Relaxed structures from a DFT study of one Mg atom on free-standing pristine monolayer InSe

They can include metastable forms and reference structures, such as a clean host or a free molecule. Learned potentials proposed many of the starting structures, and made any amorphous part.

A slab (32 In, 1 Mg and 32 Se atoms), relaxed in r2SCAN+rVV10:
65
Lattice="16.0297 0 0 -8.0149 13.8821 0 0 0 19" pbc="T T F"
Se 2.044 1.133 5.923
Se 13.983 1.133 5.923
Se -0.002 4.675 5.927
Se 6.023 1.151 5.996
Se 10.004 1.151 5.996
Se 4.017 4.634 5.969
Se 8.013 4.625 5.997
Se 12.01 4.634 5.969
Se -2.007 8.112 5.997
Se 2.004 8.112 5.997
Se 6.008 8.099 5.997
Se 10.019 8.099 5.997
Se -3.998 11.56 5.996
Se -0.002 11.568 5.987
Se 3.994 11.56 5.996
Se 8.013 11.555 5.968
In -0.001 2.312 7.046
In 4.011 2.321 7.241
In 12.016 2.321 7.241
In -2.015 5.785 7.243
In 2.012 5.785 7.243
In -6.017 12.717 7.241
In 6.014 12.717 7.241
In 8.014 2.316 7.278
In 6.009 5.784 7.266
In 10.017 5.784 7.266
In -4.011 9.254 7.279
In -0.001 9.263 7.268
In 4.009 9.254 7.279
In 8.013 9.255 7.266
In -1.999 12.721 7.267
In 1.995 12.721 7.267
In -0.002 2.313 9.818
In 4.019 2.328 10.042
In 12.007 2.328 10.043
In -2.022 5.79 10.045
In 2.019 5.791 10.045
In -6.018 12.708 10.043
In 6.014 12.708 10.043
In 8.013 2.316 10.067
In 6.023 5.793 10.057
In 10.003 5.793 10.057
In 8.013 9.24 10.057
In -4.011 9.255 10.068
In -0.002 9.257 10.055
In 4.007 9.255 10.068
In -2.004 12.726 10.054
In 2.001 12.726 10.054
Se 1.924 1.203 11.317
Se 5.999 1.159 11.333
Se 10.028 1.159 11.333
Se 14.103 1.203 11.317
Se -0.002 4.535 11.318
Se 4.012 4.632 11.328
Se 8.013 4.627 11.342
Se 12.014 4.632 11.328
Se -2.001 8.089 11.335
Se 1.997 8.089 11.335
Se 6.008 8.099 11.343
Se 10.018 8.099 11.342
Se -4.015 11.578 11.333
Se -0.002 11.57 11.337
Se 4.012 11.578 11.333
Se 8.013 11.561 11.329
Mg -0.001 2.31 13.077

A slab (32 In, 1 Mg and 32 Se atoms), relaxed in r2SCAN+rVV10:
65
Lattice="16.0297 0 0 -8.0149 13.8821 0 0 0 19" pbc="T T F"
Se 2.03 1.174 6.045
Se 6.059 1.16 6.005
Se 10.032 1.161 6.009
Se 14.055 1.175 6.048
Se 0.029 4.642 6.05
Se 8.045 4.646 6.018
Se 4.033 4.669 6.006
Se 12.055 4.668 6.01
Se -1.972 8.117 6.036
Se 2.03 8.118 6.036
Se 6.02 8.109 6.008
Se 10.069 8.108 6.009
Se -3.982 11.588 6.049
Se 0.03 11.583 6.035
Se 8.043 11.586 6.048
Se 4.04 11.589 6.05
In 0.029 2.326 7.305
In 4.061 2.346 7.282
In 8.044 2.331 7.29
In 12.026 2.347 7.289
In -1.983 5.805 7.308
In 2.041 5.805 7.305
In 6.039 5.803 7.291
In 10.048 5.803 7.293
In 8.044 9.243 7.288
In -3.98 9.264 7.306
In 0.029 9.272 7.313
In 4.038 9.264 7.306
In -5.987 12.746 7.305
In -1.968 12.749 7.304
In 2.026 12.749 7.306
In 6.045 12.746 7.308
In 4.058 2.344 10.089
In 8.045 2.331 10.078
In 12.032 2.343 10.095
In 0.028 2.354 10.101
In -1.987 5.806 10.095
In 2.046 5.805 10.092
In 6.04 5.803 10.078
In 10.048 5.802 10.081
In -3.981 9.261 10.094
In 0.029 9.273 10.101
In 4.04 9.261 10.094
In 8.044 9.25 10.094
In -5.963 12.731 10.1
In 6.021 12.732 10.104
In -1.966 12.753 10.091
In 2.024 12.752 10.094
Se 6.051 1.179 11.367
Se 10.037 1.179 11.37
Se 8.043 4.645 11.352
Se 0.031 4.654 11.379
Se 4.046 4.652 11.368
Se 12.043 4.653 11.371
Se -1.977 8.115 11.377
Se 2.036 8.114 11.375
Se 6.039 8.105 11.369
Se 10.05 8.105 11.37
Se -3.97 11.584 11.378
Se 0.028 11.591 11.375
Se 4.029 11.582 11.38
Se 2.005 1.158 11.458
Se 14.086 1.158 11.464
Se 8.045 11.622 11.463
Mg 0.032 0.019 12.995

A slab (32 In, 1 Mg and 32 Se atoms), relaxed in r2SCAN+rVV10:
65
Lattice="16.0297 0 0 -8.0149 13.8821 0 0 0 19" pbc="T T F"
Se 3.894 11.435 6.685
Se 8.126 11.435 6.685
Se 2.009 1.19 6.802
Se 6.01 1.186 6.808
Se 10.01 1.191 6.802
Se 0.034 4.797 6.793
Se 11.985 4.797 6.793
Se 1.998 8.129 6.814
Se 10.021 8.129 6.814
Se 14.024 1.503 6.898
Se 3.996 4.657 6.87
Se 8.023 4.657 6.87
Se -2.005 8.173 6.868
Se -4.017 11.608 6.864
Se 0.007 11.608 6.864
Se 6.01 8.113 6.956
In 6.01 12.42 7.821
In 4.019 2.326 8.108
In 8 2.326 8.108
In 0.152 2.542 8.064
In 11.868 2.542 8.064
In -2.005 5.855 8.111
In 2.026 5.882 8.143
In 9.993 5.883 8.143
In -4.044 9.285 8.128
In 0.034 9.285 8.128
In -6.07 12.747 8.086
In 2.06 12.747 8.086
In -2.005 12.768 8.115
In 6.01 5.775 8.163
In 3.981 9.25 8.211
In 8.038 9.249 8.211
Mg 14.025 0.729 9.383
In 6.01 11.42 10.467
In 4.014 2.314 10.897
In 8.005 2.314 10.897
In 0.1 2.457 10.914
In 11.92 2.457 10.914
In -2.005 5.832 10.906
In 2.001 5.823 10.935
In 6.009 5.76 10.94
In 10.018 5.823 10.935
In -4.029 9.274 10.918
In 0.019 9.275 10.918
In -6.09 12.721 10.881
In 2.08 12.721 10.881
In -2.005 12.751 10.891
In 3.893 9.182 11.004
In 8.127 9.182 11.004
Se 14.024 1.122 11.833
Se -4.03 11.615 12.136
Se 0.02 11.615 12.136
Se 1.999 1.164 12.164
Se 6.01 1.172 12.19
Se 10.02 1.165 12.164
Se 3.986 4.614 12.193
Se 8.034 4.615 12.193
Se -0.014 4.696 12.226
Se 12.032 4.696 12.226
Se -2.005 8.141 12.176
Se 6.01 8.07 12.194
Se 3.966 11.54 12.235
Se 8.053 11.54 12.235
Se 1.911 8.057 12.315
Se 10.108 8.057 12.315

A slab (32 In, 1 Mg and 32 Se atoms), relaxed in r2SCAN+rVV10:
65
Lattice="16.0297 0 0 -8.0149 13.8821 0 0 0 19" pbc="T T F"
Se 2.09 1.204 6.606
Se 13.94 1.201 6.61
Se 8.012 11.478 6.618
Se 6.044 1.128 6.819
Se 9.984 1.128 6.82
Se 8.014 4.628 6.845
Se 3.997 4.672 6.821
Se 12.03 4.671 6.822
Se 5.969 8.085 6.821
Se 10.058 8.085 6.821
Se -4.039 11.585 6.847
Se 4.034 11.584 6.846
Se -0.002 4.586 6.852
Se -1.997 8.1 6.899
Se 1.993 8.1 6.899
Se -0.002 11.558 6.897
In 0.001 2.115 7.98
In 4.015 2.319 8.002
In 12.014 2.318 8.003
In 8.014 9.247 8.006
In -6.171 12.823 7.978
In 6.164 12.819 7.98
In 8.014 2.308 8.113
In -1.976 5.758 8.132
In 1.974 5.757 8.132
In 6.004 5.788 8.114
In 10.023 5.788 8.114
In -4.015 9.29 8.13
In 4.012 9.288 8.129
In -2.04 12.714 8.128
In 2.035 12.714 8.128
In -0.002 9.254 8.173
Mg 0.001 0.009 10.213
In 4.005 2.314 10.781
In 12.023 2.314 10.783
In 0 2.818 10.792
In 8.014 9.257 10.785
In -5.583 12.483 10.79
In 5.584 12.483 10.793
In 8.013 2.315 10.898
In -2.002 5.822 10.932
In 1.999 5.822 10.931
In 6.01 5.784 10.9
In 10.017 5.784 10.899
In -3.976 9.238 10.929
In 3.973 9.238 10.928
In -1.974 12.706 10.927
In 1.971 12.706 10.927
In -0.002 9.255 10.959
Se 1.904 1.101 11.864
Se 14.125 1.101 11.865
Se 8.014 11.687 11.863
Se 5.972 1.171 12.143
Se 10.055 1.171 12.144
Se 3.999 4.588 12.145
Se 12.027 4.588 12.145
Se 6.04 8.125 12.145
Se 9.986 8.124 12.145
Se 8.013 4.627 12.178
Se -2.01 8.098 12.237
Se 2.007 8.098 12.236
Se -0.001 11.575 12.234
Se -0.002 4.859 12.395
Se -3.815 11.457 12.385
Se 3.814 11.458 12.383

A slab (32 In, 1 Mg and 32 Se atoms), relaxed in r2SCAN+rVV10:
65
Lattice="16.0297 0 0 -8.0149 13.8821 0 0 0 19" pbc="T T F"
Se 1.964 1.4 6.64
Se -1.985 8.127 6.718
Se 5.914 8.125 6.716
Se 5.958 1.218 6.802
Se 9.979 1.202 6.817
Se 14.003 1.217 6.807
Se -0.047 4.722 6.797
Se 3.976 4.72 6.801
Se 7.965 4.669 6.805
Se 11.994 4.669 6.804
Se 1.965 8.168 6.825
Se -0.035 11.611 6.796
Se 3.963 11.612 6.799
Se 9.979 8.119 6.853
Se 8.036 11.649 6.945
Se -4.111 11.656 6.959
In -0.028 2.414 8.061
In 3.958 2.409 8.059
In 7.965 2.355 8.083
In 11.993 2.355 8.082
In 9.98 5.789 8.087
In -2.048 5.861 8.074
In 1.963 5.852 8.084
In 5.978 5.862 8.075
In -3.961 9.238 8.053
In 7.888 9.238 8.052
In -0.053 9.307 8.085
In 3.984 9.306 8.084
In -2.028 12.782 8.075
In 1.963 12.763 8.083
In 5.962 12.776 8.075
In -6.062 13.218 8.249
In -6.05 10.828 9.712
In -2.016 12.771 10.848
In 5.95 12.766 10.848
In 7.961 2.339 10.868
In 11.996 2.338 10.868
In -0.014 2.366 10.863
In 3.942 2.361 10.862
In -2.03 5.821 10.868
In 1.962 5.829 10.867
In 5.958 5.822 10.868
In 9.978 5.755 10.866
In -3.877 9.082 10.898
In 7.801 9.084 10.896
In -0.043 9.292 10.884
In 3.971 9.291 10.883
In 1.963 12.751 10.871
Mg -6.059 13.061 11.508
Se -4.03 11.536 12.021
Se 7.953 11.529 12.036
Se 5.946 1.194 12.138
Se 9.978 1.191 12.136
Se 14.012 1.192 12.135
Se 7.955 4.65 12.147
Se 12.002 4.649 12.147
Se -0.046 4.68 12.134
Se 3.972 4.677 12.128
Se 1.964 8.142 12.142
Se 9.976 8.086 12.1
Se -0.037 11.605 12.159
Se 3.964 11.605 12.154
Se -1.929 8.06 12.284
Se 5.855 8.058 12.286
Se 1.963 1.491 12.36

A slab (32 In, 1 Mg and 32 Se atoms), relaxed in r2SCAN+rVV10:
65
Lattice="16.0297 0 0 -8.0149 13.8821 0 0 0 19" pbc="T T F"
Se 8.216 11.484 6.64
Se 12.067 4.696 6.718
Se -0.012 11.54 6.72
Se 2.041 1.148 6.806
Se 6.033 1.162 6.804
Se 0.033 4.648 6.798
Se 4.038 4.641 6.818
Se 8.048 4.652 6.804
Se -1.952 8.097 6.826
Se 2.03 8.11 6.797
Se 6.063 8.114 6.802
Se 10.086 8.081 6.802
Se -3.929 11.565 6.8
Se 14.062 1.1 6.943
Se 10.026 1.183 6.85
Se 4.109 11.617 6.958
In 0.043 2.334 8.071
In 4.03 2.32 8.083
In 8.01 2.348 8.087
In 12.044 2.426 8.052
In -1.976 5.779 8.085
In 2.029 5.804 8.084
In 6.045 5.807 8.083
In 10.076 5.775 8.074
In -3.956 9.257 8.085
In 0.043 9.277 8.085
In 4.041 9.252 8.073
In 8.093 9.252 8.059
In -5.939 12.701 8.06
In -1.941 12.728 8.076
In 1.941 12.697 8.051
In 6.436 12.527 8.252
In 4.362 13.701 9.727
In 0.04 2.348 10.845
In 4.025 9.244 10.846
In 4.013 2.325 10.868
In 7.979 2.365 10.866
In 11.948 2.587 10.893
In -1.983 5.796 10.883
In 2.018 5.809 10.871
In 6.031 5.819 10.869
In 10.05 5.812 10.868
In -3.975 9.268 10.868
In 0.024 9.274 10.884
In 8.061 9.285 10.862
In -5.985 12.712 10.862
In -1.987 12.731 10.87
In 1.753 12.699 10.893
Mg 6.301 12.595 11.521
Se 13.993 1.228 12.027
Se 3.96 11.608 12.018
Se 2.012 1.152 12.134
Se 6.012 1.165 12.148
Se 9.999 1.198 12.098
Se 4.029 4.646 12.136
Se 8.036 4.669 12.147
Se -1.973 8.109 12.142
Se 6.046 8.136 12.138
Se 10.052 8.103 12.13
Se -3.967 11.582 12.135
Se 0.026 4.646 12.155
Se 2.026 8.114 12.158
Se 12.038 4.782 12.287
Se -0.1 11.522 12.287
Se 8.303 11.433 12.36

A slab (32 In, 1 Mg and 32 Se atoms), relaxed in r2SCAN+rVV10:
65
Lattice="16.0297 0 0 -8.0149 13.8821 0 0 0 19" pbc="T T F"
Se 1.96 1.498 6.643
Se -1.932 8.06 6.717
Se 5.851 8.06 6.716
Se -0.04 11.606 6.846
Se 3.96 11.606 6.846
Se 5.942 1.194 6.866
Se 9.975 1.193 6.867
Se 14.007 1.194 6.865
Se -0.049 4.68 6.871
Se 3.969 4.68 6.87
Se 7.951 4.651 6.857
Se 11.998 4.651 6.856
Se 1.96 8.144 6.861
Se 9.975 8.087 6.904
Se -4.031 11.533 6.974
Se 7.952 11.533 6.979
Mg -6.052 13.065 7.486
In 7.957 2.339 8.135
In 11.992 2.34 8.134
In -0.02 2.365 8.14
In 3.94 2.366 8.14
In -2.034 5.823 8.135
In 1.96 5.83 8.135
In 5.953 5.823 8.135
In 9.975 5.756 8.137
In -3.877 9.083 8.107
In 7.796 9.079 8.107
In -0.047 9.293 8.12
In 3.967 9.293 8.12
In 1.96 12.753 8.132
In -2.023 12.77 8.155
In 5.941 12.771 8.156
In -6.059 10.831 9.28
In -6.051 13.22 10.743
In -0.035 2.412 10.942
In 3.954 2.413 10.942
In 7.961 2.357 10.92
In 11.989 2.357 10.92
In 9.975 5.79 10.916
In -2.053 5.864 10.928
In 1.96 5.852 10.918
In 5.972 5.864 10.928
In -3.967 9.241 10.95
In -0.06 9.308 10.918
In 3.979 9.308 10.918
In -2.035 12.78 10.928
In 1.96 12.764 10.92
In 5.954 12.781 10.929
In 7.886 9.238 10.951
Se -4.114 11.656 12.049
Se 8.035 11.656 12.044
Se 5.952 1.219 12.198
Se 9.975 1.204 12.186
Se 13.997 1.219 12.199
Se -0.052 4.721 12.203
Se 3.971 4.722 12.204
Se 7.959 4.67 12.198
Se 11.99 4.67 12.198
Se 9.975 8.12 12.151
Se 1.959 8.169 12.176
Se -0.039 11.613 12.205
Se 3.959 11.613 12.206
Se -1.992 8.129 12.285
Se 5.91 8.128 12.286
Se 1.96 1.397 12.357

A slab (32 In, 1 Mg and 32 Se atoms), relaxed in r2SCAN+rVV10:
65
Lattice="16.0297 0 0 -8.0149 13.8821 0 0 0 19" pbc="T T F"
Se 9.905 1.101 6.146
Se 12.003 4.776 6.181
Se -3.963 11.557 6.248
Se 5.98 1.156 6.336
Se 7.979 4.638 6.34
Se 9.985 8.177 6.31
Se 0.016 11.549 6.349
Se 1.95 1.21 6.412
Se 13.934 1.199 6.421
Se 3.97 4.618 6.386
Se -1.994 8.104 6.365
Se 1.996 8.066 6.404
Se 5.974 8.092 6.356
Se -0.055 4.565 6.457
Se 4.063 11.585 6.49
Se 7.896 11.653 6.466
In 11.791 2.442 7.469
In 10.015 5.828 7.538
In -5.968 12.716 7.481
In 3.999 2.3 7.641
In 8.033 2.288 7.564
In -2.066 5.781 7.645
In 5.982 5.778 7.636
In -4.007 9.277 7.588
In 7.971 9.281 7.585
In -1.996 12.719 7.591
In 1.99 12.782 7.596
In 1.949 5.741 7.675
In 3.99 9.233 7.678
In -0.003 9.254 7.652
In -0.076 2.259 7.842
In 5.948 12.889 7.824
In 12.161 2.551 10.224
In -5.806 12.695 10.225
In 10.002 5.817 10.326
In 4.194 2.32 10.426
In 8.185 2.295 10.355
In 5.979 5.753 10.425
In -2.071 5.866 10.448
In 8.022 9.079 10.357
In -3.991 9.278 10.381
In 0.039 9.265 10.434
In -1.922 12.722 10.387
In 2.079 12.781 10.386
In -1.03 2.401 10.502
In 1.92 5.663 10.458
In 3.991 9.184 10.455
In 5.991 12.805 10.663
Se 2.051 1.134 11.475
Se 10.261 1.233 11.602
Se 8.033 4.615 11.62
Se 8.184 11.494 11.589
Se 6.176 1.142 11.681
Se -0.136 4.602 11.737
Se 3.993 4.59 11.738
Se 11.925 4.754 11.704
Se 1.985 8.014 11.715
Se 6.026 8.064 11.734
Se 10.041 8.108 11.672
Se -2.003 8.18 11.709
Se 3.974 11.496 11.736
Se -3.934 11.578 11.684
Se 0.082 11.605 11.675
Se 14.29 0.745 12.58
Mg -7.52 13.69 12.855

A slab (32 In, 1 Mg and 32 Se atoms), relaxed in r2SCAN+rVV10:
65
Lattice="16.0297 0 0 -8.0149 13.8821 0 0 0 19" pbc="T T F"
Se 2.194 1.011 6.641
Se 9.994 1.068 6.713
Se -1.97 8.107 6.718
Se 6.075 1.092 6.798
Se 4.034 4.56 6.802
Se 8.025 4.572 6.803
Se 2.023 8.056 6.795
Se 6.03 8.051 6.815
Se 10.039 8.063 6.801
Se -3.949 11.489 6.796
Se 0.042 11.509 6.822
Se 4.024 11.518 6.798
Se 8.056 11.529 6.805
Se 14.109 1.146 6.947
Se 12.02 4.593 6.852
Se 0.025 4.505 6.954
In 11.944 2.222 8.05
In 4.067 2.232 8.059
In 8.065 2.254 8.072
In 2.039 5.744 8.073
In 6.023 5.73 8.081
In -1.994 5.839 8.052
In 10.002 5.758 8.085
In -3.963 9.186 8.072
In 0.017 9.192 8.083
In 4.019 9.21 8.081
In 8.036 9.219 8.08
In -5.938 12.66 8.059
In -1.964 12.665 8.081
In 2.036 12.689 8.082
In 6.032 12.667 8.072
In 0.405 2.04 8.249
In -1.663 3.234 9.716
In 2.035 5.76 10.846
In 6.017 12.662 10.845
In 4.019 2.243 10.861
In 11.764 2.226 10.894
In 8.021 2.258 10.866
In 6.005 5.736 10.867
In 9.972 5.776 10.864
In -2.087 5.995 10.895
In -3.989 9.222 10.866
In 0.011 9.21 10.881
In 4.009 9.215 10.869
In 8.023 9.23 10.866
In -5.973 12.696 10.862
In -1.983 12.676 10.864
In 2.018 12.687 10.88
Mg 0.276 2.119 11.505
Se 13.966 1.138 12.026
Se -0.041 4.635 12.023
Se 6.038 1.11 12.128
Se 4.006 4.563 12.136
Se 8.004 4.575 12.144
Se 11.991 4.609 12.096
Se 6.021 8.056 12.135
Se 10.027 8.08 12.146
Se -3.984 11.512 12.13
Se 0.02 11.522 12.14
Se 8.038 11.548 12.133
Se 2.016 8.057 12.156
Se 4.019 11.523 12.152
Se 9.907 1.052 12.285
Se -1.999 8.193 12.283
Se 2.277 0.963 12.359

A slab (32 In and 32 Se atoms), relaxed in r2SCAN+rVV10:
64
Lattice="16.0297 0 0 -8.0149 13.8821 0 0 0 19" pbc="T T F"
Se 1.964 1.173 6.833
Se 5.97 1.173 6.832
Se 9.979 1.173 6.829
Se 13.987 1.173 6.832
Se -0.04 4.641 6.832
Se 3.967 4.641 6.832
Se 7.975 4.644 6.83
Se 11.982 4.644 6.83
Se -2.044 8.113 6.829
Se 1.964 8.114 6.829
Se 5.971 8.113 6.83
Se 9.979 8.115 6.828
Se -4.045 11.584 6.831
Se -0.04 11.585 6.83
Se 3.968 11.585 6.83
Se 7.973 11.584 6.831
In -0.039 2.329 8.11
In 3.967 2.329 8.11
In 7.975 2.33 8.105
In 11.982 2.33 8.105
In -2.043 5.799 8.105
In 1.964 5.8 8.105
In 5.971 5.799 8.105
In 9.979 5.802 8.104
In -4.047 9.27 8.105
In -0.04 9.271 8.104
In 3.968 9.271 8.104
In 7.975 9.27 8.105
In -6.051 12.739 8.105
In -2.043 12.742 8.107
In 1.964 12.742 8.105
In 5.971 12.742 8.107
In -0.039 2.328 10.895
In 3.966 2.328 10.895
In 7.976 2.33 10.891
In 11.981 2.33 10.891
In -2.043 5.799 10.891
In 1.964 5.8 10.891
In 5.971 5.799 10.891
In 9.979 5.802 10.89
In -4.047 9.272 10.891
In -0.04 9.271 10.89
In 3.967 9.271 10.89
In 7.975 9.272 10.891
In -6.051 12.743 10.891
In -2.043 12.743 10.893
In 1.964 12.741 10.891
In 5.97 12.743 10.893
Se 1.964 1.17 12.172
Se 5.973 1.174 12.169
Se 9.979 1.173 12.168
Se 13.985 1.174 12.169
Se -0.039 4.643 12.168
Se 3.967 4.643 12.168
Se 7.976 4.644 12.166
Se 11.982 4.644 12.166
Se -2.044 8.113 12.165
Se 1.964 8.114 12.167
Se 5.971 8.113 12.165
Se 9.979 8.115 12.167
Se -4.047 11.586 12.167
Se -0.039 11.584 12.167
Se 3.967 11.584 12.167
Se 7.975 11.586 12.167
